Relaxed structures from a DFT study of Re at the Σ5 (001) twist grain boundary in bcc Mo

They can include metastable forms and reference structures, such as a clean host or a free molecule. Learned potentials proposed many of the starting structures, and made any amorphous part.

A slab (163 Mo and 1 Re atoms), relaxed in r2SCAN with the first 32 atoms held:
164
Lattice="9.9636 0 0 0 9.9636 0 0 0 38.3" pbc="T T F"
Mo 6.091 0.108 15.738
Mo 8.925 0.887 15.743
Mo 5.013 2.987 15.703
Mo 1.109 5.09 15.738
Mo 3.943 5.869 15.743
Mo 0.031 7.969 15.703
Mo 1.841 2.189 15.95
Mo 8.189 3.787 15.952
Mo 6.823 7.171 15.95
Mo 3.207 8.769 15.952
Mo 3.747 1.057 17.239
Mo 6.282 4.921 17.241
Mo 8.729 6.039 17.239
Mo 1.3 9.903 17.241
Mo 6.525 2.136 17.725
Mo 3.495 3.86 17.706
Mo 1.543 7.118 17.725
Mo 8.477 8.842 17.706
Mo 9.441 1.721 18.032
Mo 0.591 4.265 18.031
Mo 4.458 6.703 18.032
Mo 5.572 9.247 18.031
Mo 1.653 2.368 19.405
Mo 8.374 3.621 19.4
Mo 6.635 7.35 19.405
Mo 3.392 8.603 19.4
Mo 7.506 0.505 19.589
Mo 4.61 1.551 19.585
Mo 5.417 4.436 19.588
Mo 2.524 5.487 19.589
Mo 9.592 6.533 19.585
Mo 0.435 9.418 19.588
Mo 8.78 1.109 6.5
Mo 2.246 1.884 6.504
Mo 4.792 3.1 6.502
Mo 8.227 3.881 6.504
Mo 0.806 5.091 6.501
Mo 4.243 5.868 6.501
Mo 6.786 7.078 6.504
Mo 0.256 7.859 6.502
Mo 2.803 9.075 6.504
Mo 6.233 9.85 6.5
Mo 1.017 0.008 7.944
Mo 4.032 0.987 7.944
Mo 6.993 1.999 7.941
Mo 0.048 2.98 7.94
Mo 3.008 3.991 7.943
Mo 6.025 4.974 7.946
Mo 8.987 5.984 7.946
Mo 2.041 6.968 7.943
Mo 5.001 7.979 7.94
Mo 8.019 8.959 7.941
Mo 6.013 0.001 9.538
Mo 8.999 0.994 9.538
Mo 5.011 2.988 9.534
Mo 8.007 3.983 9.549
Mo 1.025 4.986 9.538
Mo 4.023 5.973 9.538
Mo 7.005 6.976 9.549
Mo 0.037 7.971 9.534
Mo 3.021 8.967 9.55
Mo 2.028 1.992 9.55
Mo 4.015 0.996 11.111
Mo 7.005 1.994 11.098
Mo 0.034 2.988 11.098
Mo 3.024 3.982 11.099
Mo 6.017 4.98 11.109
Mo 8.995 5.979 11.109
Mo 2.025 6.977 11.099
Mo 5.015 7.971 11.098
Mo 8.008 8.964 11.098
Mo 1.034 9.962 11.111
Mo 6.013 0.007 12.674
Mo 9 0.988 12.675
Mo 2.017 1.996 12.721
Mo 5.014 2.99 12.665
Mo 8.016 3.981 12.721
Mo 1.026 4.992 12.673
Mo 4.023 5.967 12.674
Mo 6.996 6.978 12.721
Mo 0.035 7.969 12.665
Mo 3.031 8.962 12.721
Mo 7.006 2.013 14.229
Mo 0.033 2.987 14.222
Mo 3.026 3.965 14.229
Mo 2.024 6.994 14.23
Mo 5.016 7.972 14.222
Mo 8.007 8.947 14.229
Mo 1.072 0.007 14.261
Mo 3.976 0.988 14.26
Mo 6.051 4.99 14.26
Mo 8.961 5.968 14.259
Mo 2.522 0.504 21.052
Mo 9.501 1.536 21.055
Mo 6.526 2.493 21.065
Mo 3.5 3.496 21.064
Mo 0.528 4.455 21.054
Mo 7.505 5.485 21.051
Mo 4.519 6.518 21.054
Mo 1.544 7.475 21.066
Mo 8.482 8.478 21.064
Mo 5.51 9.437 21.055
Mo 1.528 2.488 22.623
Mo 8.5 3.503 22.622
Mo 6.51 7.469 22.62
Mo 3.517 8.484 22.622
Mo 7.503 0.505 22.657
Mo 4.517 1.502 22.659
Mo 5.509 4.489 22.657
Mo 2.521 5.486 22.658
Mo 9.499 6.484 22.658
Mo 0.527 9.472 22.658
Mo 2.521 0.502 24.199
Mo 9.496 1.506 24.199
Mo 6.512 2.498 24.195
Mo 3.518 3.491 24.204
Mo 0.531 4.489 24.198
Mo 7.502 5.484 24.197
Mo 4.515 6.488 24.197
Mo 1.53 7.479 24.195
Mo 8.5 8.472 24.203
Mo 5.513 9.472 24.196
Mo 7.501 0.507 25.803
Mo 4.522 1.504 25.803
Mo 1.528 2.497 25.786
Mo 8.498 3.491 25.795
Mo 5.512 4.489 25.802
Mo 2.519 5.489 25.804
Mo 9.503 6.485 25.802
Mo 6.51 7.478 25.78
Mo 3.516 8.473 25.795
Mo 0.531 9.471 25.802
Mo 2.523 0.495 27.348
Mo 9.487 1.5 27.345
Mo 6.509 2.498 27.314
Mo 3.529 3.494 27.348
Mo 0.529 4.5 27.345
Mo 7.504 5.477 27.343
Mo 4.506 6.483 27.34
Mo 1.527 7.479 27.314
Mo 8.51 8.475 27.342
Mo 5.511 9.482 27.34
Mo 1.526 2.496 28.898
Mo 6.508 7.478 28.9
Mo 7.482 0.514 28.982
Mo 4.525 1.525 28.983
Mo 8.492 3.472 28.982
Mo 5.533 4.481 28.982
Mo 2.499 5.496 28.981
Mo 9.507 6.505 28.984
Mo 3.51 8.455 28.983
Mo 0.553 9.463 28.981
Mo 6.509 2.499 30.323
Mo 1.528 7.482 30.322
Mo 2.555 0.633 30.424
Mo 9.624 1.469 30.423
Mo 3.391 3.529 30.426
Mo 0.496 4.364 30.422
Mo 7.524 5.619 30.422
Mo 4.646 6.462 30.421
Mo 8.369 8.497 30.423
Mo 5.49 9.342 30.42
Re 1.526 2.5 31.766
Mo 6.508 7.482 31.806

A slab (163 Mo and 1 Re atoms), relaxed in r2SCAN with the first 32 atoms held:
164
Lattice="9.9636 0 0 0 9.9636 0 0 0 38.3" pbc="T T F"
Mo 6.091 0.108 15.738
Mo 8.925 0.887 15.743
Mo 5.013 2.987 15.703
Mo 1.109 5.09 15.738
Mo 3.943 5.869 15.743
Mo 0.031 7.969 15.703
Mo 1.841 2.189 15.95
Mo 8.189 3.787 15.952
Mo 6.823 7.171 15.95
Mo 3.207 8.769 15.952
Mo 3.747 1.057 17.239
Mo 6.282 4.921 17.241
Mo 8.729 6.039 17.239
Mo 1.3 9.903 17.241
Mo 6.525 2.136 17.725
Mo 3.495 3.86 17.706
Mo 1.543 7.118 17.725
Mo 8.477 8.842 17.706
Mo 9.441 1.721 18.032
Mo 0.591 4.265 18.031
Mo 4.458 6.703 18.032
Mo 5.572 9.247 18.031
Mo 1.653 2.368 19.405
Mo 8.374 3.621 19.4
Mo 6.635 7.35 19.405
Mo 3.392 8.603 19.4
Mo 7.506 0.505 19.589
Mo 4.61 1.551 19.585
Mo 5.417 4.436 19.588
Mo 2.524 5.487 19.589
Mo 9.592 6.533 19.585
Mo 0.435 9.418 19.588
Mo 8.779 1.109 6.5
Mo 2.245 1.885 6.504
Mo 4.792 3.1 6.501
Mo 8.226 3.881 6.504
Mo 0.806 5.091 6.501
Mo 4.242 5.868 6.501
Mo 6.786 7.078 6.504
Mo 0.256 7.859 6.501
Mo 2.803 9.075 6.504
Mo 6.232 9.85 6.5
Mo 1.016 0.008 7.944
Mo 4.031 0.988 7.944
Mo 6.992 2 7.941
Mo 0.047 2.98 7.94
Mo 3.008 3.991 7.943
Mo 6.024 4.974 7.945
Mo 8.987 5.984 7.946
Mo 2.04 6.968 7.943
Mo 5.001 7.979 7.94
Mo 8.019 8.96 7.941
Mo 6.013 0.001 9.538
Mo 8.998 0.994 9.538
Mo 2.028 1.992 9.55
Mo 5.011 2.988 9.534
Mo 8.006 3.983 9.549
Mo 1.025 4.986 9.538
Mo 4.023 5.973 9.538
Mo 7.005 6.976 9.549
Mo 0.037 7.971 9.534
Mo 3.02 8.967 9.55
Mo 4.015 0.996 11.11
Mo 7.005 1.995 11.098
Mo 0.034 2.988 11.098
Mo 3.023 3.982 11.099
Mo 6.017 4.98 11.109
Mo 8.995 5.979 11.109
Mo 2.025 6.977 11.099
Mo 5.014 7.971 11.098
Mo 8.007 8.964 11.098
Mo 1.034 9.962 11.11
Mo 6.012 0.007 12.674
Mo 8.999 0.988 12.675
Mo 2.017 1.996 12.721
Mo 5.014 2.99 12.665
Mo 8.016 3.981 12.721
Mo 1.026 4.992 12.673
Mo 4.023 5.967 12.673
Mo 6.996 6.978 12.721
Mo 0.034 7.969 12.665
Mo 3.031 8.962 12.721
Mo 7.006 2.013 14.229
Mo 0.033 2.988 14.222
Mo 3.025 3.965 14.229
Mo 2.024 6.994 14.23
Mo 5.016 7.972 14.222
Mo 8.007 8.947 14.229
Mo 1.072 0.007 14.261
Mo 3.976 0.988 14.26
Mo 6.051 4.991 14.26
Mo 8.961 5.968 14.259
Mo 2.522 0.504 21.051
Mo 9.501 1.537 21.055
Mo 6.526 2.494 21.065
Mo 3.499 3.496 21.063
Mo 0.528 4.455 21.054
Mo 7.505 5.486 21.05
Mo 4.519 6.518 21.053
Mo 1.544 7.476 21.066
Mo 8.481 8.478 21.062
Mo 5.51 9.437 21.055
Mo 1.528 2.489 22.622
Mo 8.5 3.503 22.622
Mo 6.51 7.47 22.621
Mo 3.517 8.486 22.623
Mo 7.503 0.505 22.659
Mo 4.518 1.503 22.659
Mo 5.509 4.491 22.658
Mo 2.522 5.488 22.658
Mo 9.499 6.484 22.658
Mo 0.527 9.473 22.658
Mo 2.521 0.503 24.197
Mo 9.496 1.507 24.197
Mo 6.511 2.499 24.194
Mo 3.518 3.492 24.201
Mo 0.531 4.491 24.195
Mo 7.503 5.486 24.196
Mo 4.516 6.49 24.195
Mo 1.53 7.481 24.195
Mo 8.499 8.475 24.201
Mo 5.513 9.472 24.198
Mo 7.501 0.508 25.806
Mo 4.522 1.504 25.805
Mo 1.529 2.497 25.785
Mo 8.496 3.493 25.795
Mo 5.511 4.491 25.803
Mo 2.521 5.492 25.804
Mo 9.503 6.489 25.803
Mo 6.51 7.481 25.782
Mo 3.516 8.476 25.799
Mo 0.53 9.473 25.806
Mo 2.523 0.489 27.346
Mo 9.485 1.505 27.344
Mo 6.503 2.496 27.314
Mo 3.53 3.496 27.342
Mo 0.531 4.501 27.328
Mo 7.504 5.48 27.344
Mo 4.512 6.489 27.339
Mo 1.529 7.486 27.317
Mo 8.511 8.484 27.344
Mo 5.51 9.483 27.346
Mo 1.533 2.489 28.897
Mo 6.514 7.478 28.901
Mo 7.484 0.518 28.988
Mo 4.526 1.525 28.99
Mo 8.485 3.481 28.978
Mo 5.532 4.486 28.983
Mo 2.499 5.511 28.972
Mo 9.507 6.508 28.98
Mo 3.51 8.458 28.996
Mo 0.551 9.467 28.996
Mo 6.492 2.501 30.325
Re 0.518 4.378 30.344
Mo 1.513 7.435 30.333
Mo 2.539 0.648 30.419
Mo 9.626 1.523 30.421
Mo 3.361 3.532 30.426
Mo 7.563 5.604 30.429
Mo 4.662 6.465 30.42
Mo 8.382 8.505 30.427
Mo 5.5 9.34 30.425
Mo 1.487 2.585 31.813
Mo 6.532 7.479 31.802

A slab (164 Mo and 1 Re atoms), relaxed in r2SCAN with the first 32 atoms held:
165
Lattice="9.9636 0 0 0 9.9636 0 0 0 38.3" pbc="T T F"
Mo 6.091 0.108 15.738
Mo 8.925 0.887 15.743
Mo 5.013 2.987 15.703
Mo 1.109 5.09 15.738
Mo 3.943 5.869 15.743
Mo 0.031 7.969 15.703
Mo 1.841 2.189 15.95
Mo 8.189 3.787 15.952
Mo 6.823 7.171 15.95
Mo 3.207 8.769 15.952
Mo 3.747 1.057 17.239
Mo 6.282 4.921 17.241
Mo 8.729 6.039 17.239
Mo 1.3 9.903 17.241
Mo 6.525 2.136 17.725
Mo 3.495 3.86 17.706
Mo 1.543 7.118 17.725
Mo 8.477 8.842 17.706
Mo 9.441 1.721 18.032
Mo 0.591 4.265 18.031
Mo 4.458 6.703 18.032
Mo 5.572 9.247 18.031
Mo 1.653 2.368 19.405
Mo 8.374 3.621 19.4
Mo 6.635 7.35 19.405
Mo 3.392 8.603 19.4
Mo 7.506 0.505 19.589
Mo 4.61 1.551 19.585
Mo 5.417 4.436 19.588
Mo 2.524 5.487 19.589
Mo 9.592 6.533 19.585
Mo 0.435 9.418 19.588
Mo 8.78 1.109 6.501
Mo 2.246 1.884 6.505
Mo 4.793 3.099 6.503
Mo 8.227 3.881 6.505
Mo 0.806 5.091 6.502
Mo 4.243 5.868 6.502
Mo 6.786 7.078 6.505
Mo 0.256 7.859 6.503
Mo 2.804 9.075 6.505
Mo 6.233 9.85 6.501
Mo 1.017 0.008 7.945
Mo 4.032 0.987 7.945
Mo 6.993 1.999 7.942
Mo 0.048 2.98 7.941
Mo 3.008 3.991 7.944
Mo 6.025 4.974 7.946
Mo 8.988 5.985 7.946
Mo 2.041 6.968 7.944
Mo 5.001 7.979 7.941
Mo 8.02 8.96 7.942
Mo 6.014 0.001 9.539
Mo 8.999 0.994 9.539
Mo 5.012 2.988 9.535
Mo 8.007 3.983 9.55
Mo 1.026 4.986 9.538
Mo 4.024 5.973 9.539
Mo 7.006 6.976 9.55
Mo 0.038 7.971 9.535
Mo 2.029 1.992 9.551
Mo 3.021 8.967 9.551
Mo 4.015 0.996 11.111
Mo 7.005 1.995 11.099
Mo 0.035 2.988 11.098
Mo 3.024 3.982 11.1
Mo 6.018 4.98 11.109
Mo 8.995 5.979 11.109
Mo 2.025 6.977 11.1
Mo 5.015 7.971 11.098
Mo 8.008 8.964 11.098
Mo 1.034 9.962 11.111
Mo 6.013 0.007 12.675
Mo 9 0.988 12.675
Mo 2.018 1.996 12.722
Mo 5.014 2.99 12.666
Mo 8.016 3.981 12.721
Mo 1.026 4.992 12.673
Mo 4.023 5.967 12.674
Mo 6.996 6.978 12.721
Mo 0.035 7.969 12.665
Mo 3.032 8.963 12.721
Mo 7.006 2.013 14.229
Mo 0.033 2.987 14.222
Mo 3.026 3.965 14.23
Mo 2.024 6.994 14.23
Mo 5.016 7.972 14.223
Mo 8.007 8.947 14.229
Mo 1.072 0.007 14.261
Mo 3.977 0.988 14.26
Mo 6.051 4.991 14.26
Mo 8.962 5.968 14.259
Mo 2.523 0.504 21.055
Mo 9.501 1.538 21.056
Mo 6.526 2.495 21.067
Mo 3.499 3.497 21.067
Mo 0.527 4.457 21.056
Mo 7.504 5.485 21.056
Mo 4.52 6.516 21.057
Mo 1.546 7.475 21.071
Mo 8.484 8.477 21.064
Mo 5.512 9.436 21.056
Mo 1.53 2.487 22.617
Mo 8.5 3.502 22.624
Mo 6.511 7.471 22.622
Mo 3.517 8.485 22.615
Mo 7.505 0.506 22.656
Mo 4.521 1.504 22.658
Mo 5.511 4.492 22.655
Mo 2.523 5.486 22.659
Mo 9.5 6.481 22.655
Mo 0.526 9.472 22.657
Mo 2.524 0.503 24.196
Mo 9.498 1.508 24.203
Mo 6.512 2.5 24.204
Mo 3.518 3.491 24.208
Mo 0.53 4.491 24.2
Mo 7.503 5.484 24.2
Mo 4.518 6.486 24.202
Mo 1.532 7.482 24.202
Mo 8.502 8.473 24.203
Mo 5.514 9.472 24.203
Mo 7.501 0.511 25.783
Mo 4.524 1.505 25.799
Mo 1.536 2.493 25.776
Mo 8.501 3.492 25.803
Mo 5.518 4.496 25.798
Mo 2.522 5.49 25.81
Mo 9.501 6.479 25.796
Mo 6.511 7.484 25.787
Mo 3.512 8.48 25.785
Mo 0.528 9.468 25.797
Mo 2.521 0.491 27.335
Mo 6.503 2.508 27.341
Mo 0.532 4.513 27.339
Mo 7.498 5.483 27.342
Mo 4.51 6.477 27.348
Mo 1.544 7.478 27.32
Mo 8.522 8.466 27.346
Mo 9.499 1.511 27.363
Mo 3.522 3.492 27.35
Mo 5.504 9.477 27.354
Mo 7.484 0.511 28.884
Mo 1.541 2.506 28.898
Mo 6.513 7.478 28.908
Mo 4.504 1.516 28.969
Mo 8.506 3.471 28.994
Mo 5.526 4.511 28.99
Mo 2.514 5.488 29.006
Mo 9.52 6.487 28.969
Mo 3.505 8.459 28.979
Mo 0.55 9.472 28.969
Mo 1.462 7.467 30.321
Mo 2.507 0.625 30.408
Mo 6.561 2.437 30.419
Mo 3.465 3.498 30.417
Mo 0.569 4.345 30.425
Mo 7.483 5.605 30.416
Mo 4.625 6.526 30.431
Mo 9.523 1.494 30.543
Mo 8.422 8.523 30.476
Mo 5.56 9.425 30.473
Re 7.553 0.518 31.738
Mo 1.525 2.497 31.808
Mo 6.516 7.497 31.823

A slab (163 Mo and 1 Re atoms), relaxed in r2SCAN with the first 32 atoms held:
164
Lattice="9.9636 0 0 0 9.9636 0 0 0 38.3" pbc="T T F"
Mo 6.091 0.108 15.738
Mo 8.925 0.887 15.743
Mo 5.013 2.987 15.703
Mo 1.109 5.09 15.738
Mo 3.943 5.869 15.743
Mo 0.031 7.969 15.703
Mo 1.841 2.189 15.95
Mo 8.189 3.787 15.952
Mo 6.823 7.171 15.95
Mo 3.207 8.769 15.952
Mo 3.747 1.057 17.239
Mo 6.282 4.921 17.241
Mo 8.729 6.039 17.239
Mo 1.3 9.903 17.241
Mo 6.525 2.136 17.725
Mo 3.495 3.86 17.706
Mo 1.543 7.118 17.725
Mo 8.477 8.842 17.706
Mo 9.441 1.721 18.032
Mo 0.591 4.265 18.031
Mo 4.458 6.703 18.032
Mo 5.572 9.247 18.031
Mo 1.653 2.368 19.405
Mo 8.374 3.621 19.4
Mo 6.635 7.35 19.405
Mo 3.392 8.603 19.4
Mo 7.506 0.505 19.589
Mo 4.61 1.551 19.585
Mo 5.417 4.436 19.588
Mo 2.524 5.487 19.589
Mo 9.592 6.533 19.585
Mo 0.435 9.418 19.588
Mo 8.781 1.106 6.507
Mo 2.261 1.876 6.5
Mo 4.792 3.06 6.51
Mo 8.218 3.885 6.507
Mo 0.812 5.095 6.506
Mo 4.228 5.84 6.504
Mo 6.782 7.078 6.507
Mo 0.267 7.877 6.503
Mo 2.837 9.102 6.511
Mo 6.185 9.869 6.524
Mo 1.018 0.008 7.94
Re 4.051 0.977 7.948
Mo 6.988 1.997 7.944
Mo 0.041 2.981 7.938
Mo 3.008 3.989 7.942
Mo 6.025 4.976 7.944
Mo 8.986 5.987 7.94
Mo 2.043 6.966 7.938
Mo 4.999 7.981 7.941
Mo 8.015 8.961 7.934
Mo 6.016 -0.001 9.547
Mo 8.999 0.992 9.539
Mo 2.027 1.991 9.545
Mo 5.012 2.986 9.534
Mo 8.005 3.984 9.55
Mo 1.025 4.985 9.536
Mo 4.023 5.972 9.538
Mo 0.037 7.972 9.531
Mo 3.022 8.968 9.55
Mo 7.007 6.977 9.55
Mo 4.015 0.996 11.101
Mo 7.006 1.995 11.099
Mo 0.033 2.988 11.097
Mo 3.023 3.98 11.096
Mo 6.018 4.982 11.109
Mo 8.995 5.979 11.107
Mo 2.025 6.974 11.097
Mo 5.015 7.97 11.098
Mo 8.011 8.963 11.098
Mo 1.035 9.962 11.106
Mo 6.013 0.007 12.675
Mo 9.001 0.988 12.676
Mo 2.017 1.996 12.719
Mo 5.014 2.99 12.664
Mo 8.017 3.981 12.722
Mo 1.026 4.992 12.672
Mo 4.022 5.966 12.674
Mo 6.997 6.977 12.722
Mo 0.034 7.969 12.665
Mo 3.032 8.962 12.72
Mo 7.006 2.013 14.229
Mo 0.034 2.988 14.221
Mo 3.025 3.965 14.228
Mo 2.024 6.994 14.229
Mo 5.015 7.972 14.222
Mo 8.007 8.946 14.229
Mo 1.073 0.007 14.259
Mo 3.977 0.988 14.256
Mo 6.051 4.99 14.26
Mo 8.961 5.968 14.258
Mo 2.522 0.504 21.052
Mo 9.5 1.537 21.055
Mo 6.526 2.494 21.066
Mo 3.499 3.496 21.064
Mo 0.528 4.455 21.054
Mo 7.504 5.486 21.051
Mo 4.519 6.518 21.054
Mo 1.544 7.476 21.066
Mo 8.481 8.478 21.064
Mo 5.51 9.437 21.055
Mo 1.528 2.489 22.621
Mo 8.499 3.503 22.622
Mo 6.51 7.47 22.621
Mo 3.517 8.485 22.622
Mo 7.503 0.505 22.658
Mo 4.517 1.502 22.658
Mo 5.509 4.491 22.658
Mo 2.521 5.487 22.658
Mo 9.499 6.484 22.658
Mo 0.527 9.472 22.658
Mo 2.52 0.504 24.197
Mo 9.496 1.507 24.197
Mo 6.511 2.499 24.196
Mo 3.517 3.492 24.203
Mo 0.53 4.491 24.196
Mo 7.502 5.486 24.197
Mo 4.514 6.489 24.197
Mo 1.529 7.481 24.196
Mo 8.499 8.474 24.203
Mo 5.512 9.473 24.197
Mo 7.501 0.509 25.804
Mo 4.521 1.504 25.803
Mo 1.527 2.498 25.782
Mo 8.496 3.494 25.796
Mo 5.511 4.49 25.802
Mo 2.519 5.491 25.804
Mo 9.503 6.486 25.803
Mo 6.509 7.48 25.782
Mo 3.514 8.475 25.796
Mo 0.529 9.472 25.803
Mo 2.521 0.497 27.345
Mo 9.486 1.504 27.342
Mo 6.508 2.499 27.317
Mo 3.528 3.495 27.345
Mo 0.529 4.503 27.341
Mo 7.502 5.479 27.345
Mo 4.504 6.486 27.342
Mo 1.526 7.481 27.317
Mo 8.51 8.476 27.345
Mo 5.511 9.485 27.341
Mo 1.525 2.498 28.899
Mo 6.507 7.48 28.9
Mo 7.483 0.516 28.982
Mo 4.524 1.524 28.984
Mo 8.491 3.477 28.983
Mo 5.53 4.483 28.982
Mo 2.501 5.498 28.982
Mo 9.506 6.505 28.984
Mo 3.51 8.459 28.983
Mo 0.548 9.465 28.982
Mo 6.508 2.501 30.324
Mo 1.526 7.483 30.324
Mo 2.534 0.638 30.422
Mo 9.626 1.49 30.421
Mo 3.388 3.51 30.424
Mo 0.514 4.364 30.42
Mo 7.515 5.619 30.422
Mo 4.644 6.472 30.421
Mo 8.37 8.492 30.424
Mo 5.496 9.346 30.42
Mo 1.525 2.503 31.806
Mo 6.507 7.484 31.806

A slab (163 Mo and 1 Re atoms), relaxed in r2SCAN with the first 32 atoms held:
164
Lattice="9.9636 0 0 0 9.9636 0 0 0 38.3" pbc="T T F"
Mo 6.091 0.108 15.738
Mo 8.925 0.887 15.743
Mo 5.013 2.987 15.703
Mo 1.109 5.09 15.738
Mo 3.943 5.869 15.743
Mo 0.031 7.969 15.703
Mo 1.841 2.189 15.95
Mo 8.189 3.787 15.952
Mo 6.823 7.171 15.95
Mo 3.207 8.769 15.952
Mo 3.747 1.057 17.239
Mo 6.282 4.921 17.241
Mo 8.729 6.039 17.239
Mo 1.3 9.903 17.241
Mo 6.525 2.136 17.725
Mo 3.495 3.86 17.706
Mo 1.543 7.118 17.725
Mo 8.477 8.842 17.706
Mo 9.441 1.721 18.032
Mo 0.591 4.265 18.031
Mo 4.458 6.703 18.032
Mo 5.572 9.247 18.031
Mo 1.653 2.368 19.405
Mo 8.374 3.621 19.4
Mo 6.635 7.35 19.405
Mo 3.392 8.603 19.4
Mo 7.506 0.505 19.589
Mo 4.61 1.551 19.585
Mo 5.417 4.436 19.588
Mo 2.524 5.487 19.589
Mo 9.592 6.533 19.585
Mo 0.435 9.418 19.588
Mo 9.076 1.218 6.51
Mo 1.894 1.793 6.51
Mo 5.162 3.173 6.51
Mo 7.891 3.752 6.501
Mo 1.136 5.196 6.507
Mo 3.943 5.739 6.503
Mo 7.106 7.191 6.513
Mo 9.889 7.755 6.505
Mo 3.13 9.189 6.507
Mo 5.918 9.787 6.525
Mo 4.031 1.009 7.948
Re 6.995 1.959 7.947
Mo 0.04 3.002 7.941
Mo 3.015 3.967 7.937
Mo 6.019 4.996 7.946
Mo 8.997 5.967 7.945
Mo 2.037 6.99 7.933
Mo 5.01 7.959 7.935
Mo 8.01 8.985 7.944
Mo 1.026 9.953 7.943
Mo 9.002 0.994 9.539
Mo 5.019 2.989 9.534
Mo 8.004 3.981 9.546
Mo 1.031 4.987 9.537
Mo 4.02 5.971 9.535
Mo 0.034 7.968 9.534
Mo 6.009 9.961 9.548
Mo 2.025 1.99 9.551
Mo 7.008 6.978 9.551
Mo 3.026 8.967 9.551
Mo 4.015 0.997 11.111
Mo 7.006 1.994 11.092
Mo 0.033 2.989 11.097
Mo 3.021 3.981 11.097
Mo 6.017 4.98 11.108
Mo 8.997 5.977 11.11
Mo 2.026 6.977 11.095
Mo 5.014 7.966 11.099
Mo 8.009 8.963 11.101
Mo 1.037 9.96 11.111
Mo 6.01 0.007 12.675
Mo 9.003 0.987 12.674
Mo 2.016 1.995 12.722
Mo 5.017 2.991 12.664
Mo 8.015 3.978 12.72
Mo 1.029 4.992 12.674
Mo 4.02 5.967 12.673
Mo 6.998 6.979 12.723
Mo 0.033 7.967 12.665
Mo 3.033 8.963 12.722
Mo 7.006 2.013 14.227
Mo 0.034 2.989 14.222
Mo 3.026 3.965 14.229
Mo 2.024 6.993 14.229
Mo 5.016 7.97 14.224
Mo 8.008 8.946 14.231
Mo 1.072 0.009 14.26
Mo 3.977 0.986 14.259
Mo 6.052 4.989 14.261
Mo 8.96 5.968 14.26
Mo 2.523 0.504 21.051
Mo 9.501 1.537 21.055
Mo 6.527 2.494 21.066
Mo 3.5 3.496 21.064
Mo 0.528 4.455 21.054
Mo 7.505 5.486 21.051
Mo 4.519 6.519 21.054
Mo 1.545 7.476 21.066
Mo 8.482 8.478 21.064
Mo 5.51 9.437 21.055
Mo 1.528 2.488 22.621
Mo 8.5 3.503 22.622
Mo 6.51 7.47 22.621
Mo 3.518 8.485 22.622
Mo 7.503 0.505 22.658
Mo 4.518 1.502 22.658
Mo 5.509 4.49 22.658
Mo 2.522 5.487 22.658
Mo 9.499 6.484 22.658
Mo 0.527 9.472 22.658
Mo 2.521 0.503 24.197
Mo 9.497 1.507 24.197
Mo 6.512 2.498 24.196
Mo 3.518 3.492 24.203
Mo 0.531 4.49 24.196
Mo 7.503 5.485 24.197
Mo 4.515 6.489 24.196
Mo 1.53 7.48 24.196
Mo 8.5 8.473 24.203
Mo 5.513 9.472 24.196
Mo 7.502 0.509 25.804
Mo 4.522 1.503 25.803
Mo 1.528 2.498 25.782
Mo 8.497 3.493 25.795
Mo 5.512 4.489 25.802
Mo 2.52 5.49 25.804
Mo 9.504 6.485 25.803
Mo 6.51 7.479 25.782
Mo 3.516 8.475 25.795
Mo 0.53 9.471 25.802
Mo 2.522 0.496 27.344
Mo 9.487 1.503 27.342
Mo 6.509 2.498 27.317
Mo 3.53 3.494 27.345
Mo 0.53 4.502 27.341
Mo 7.504 5.478 27.344
Mo 4.505 6.485 27.342
Mo 1.527 7.48 27.317
Mo 8.511 8.476 27.344
Mo 5.512 9.484 27.341
Mo 1.526 2.497 28.899
Mo 6.508 7.479 28.899
Mo 7.484 0.515 28.982
Mo 4.525 1.523 28.984
Mo 8.493 3.476 28.982
Mo 5.532 4.482 28.982
Mo 2.503 5.497 28.982
Mo 9.507 6.505 28.984
Mo 3.511 8.458 28.982
Mo 0.55 9.464 28.982
Mo 6.51 2.501 30.324
Mo 1.528 7.483 30.324
Mo 2.536 0.637 30.422
Mo 9.627 1.489 30.421
Mo 3.389 3.51 30.423
Mo 0.516 4.363 30.419
Mo 7.518 5.619 30.422
Mo 4.645 6.471 30.421
Mo 8.371 8.492 30.423
Mo 5.498 9.345 30.419
Mo 1.527 2.502 31.805
Mo 6.508 7.483 31.805
